Relaxed crystal structures

Bi2Ti2O7 (Fd-3m), relaxed in HSE06:
{"group": "Fd-3m", "origin": 2, "cell": {"a": 10.288}, "sites": [["Bi", "16c", 0, 0, 0], ["Ti", "16d", 0.5, 0.5, 0.5], ["O", "8a", 0.125, 0.125, 0.125], ["O", "48f", 0.4266, 0.125, 0.125]]}

Ti3Sn7O20 (Cmmm), relaxed in HSE06:
{"group": "Cmmm", "cell": {"a": 6.644, "b": 6.65, "c": 15.619}, "sites": [["Ti", "2a", 0, 0, 0], ["Ti", "4l", 0, 0.5, 0.2995], ["Sn", "2c", 0.5, 0, 0.5], ["Sn", "4k", 0, 0, 0.1993], ["Sn", "4k", 0, 0, 0.3975], ["Sn", "4l", 0, 0.5, 0.0995], ["O", "4h", 0.1939, 0, 0.5], ["O", "4i", 0, 0.2972, 0], ["O", "8n", 0, 0.3092, 0.2033], ["O", "8n", 0, 0.3096, 0.3954], ["O", "8o", 0.1908, 0, 0.0957], ["O", "8o", 0.2029, 0, 0.2987]]}
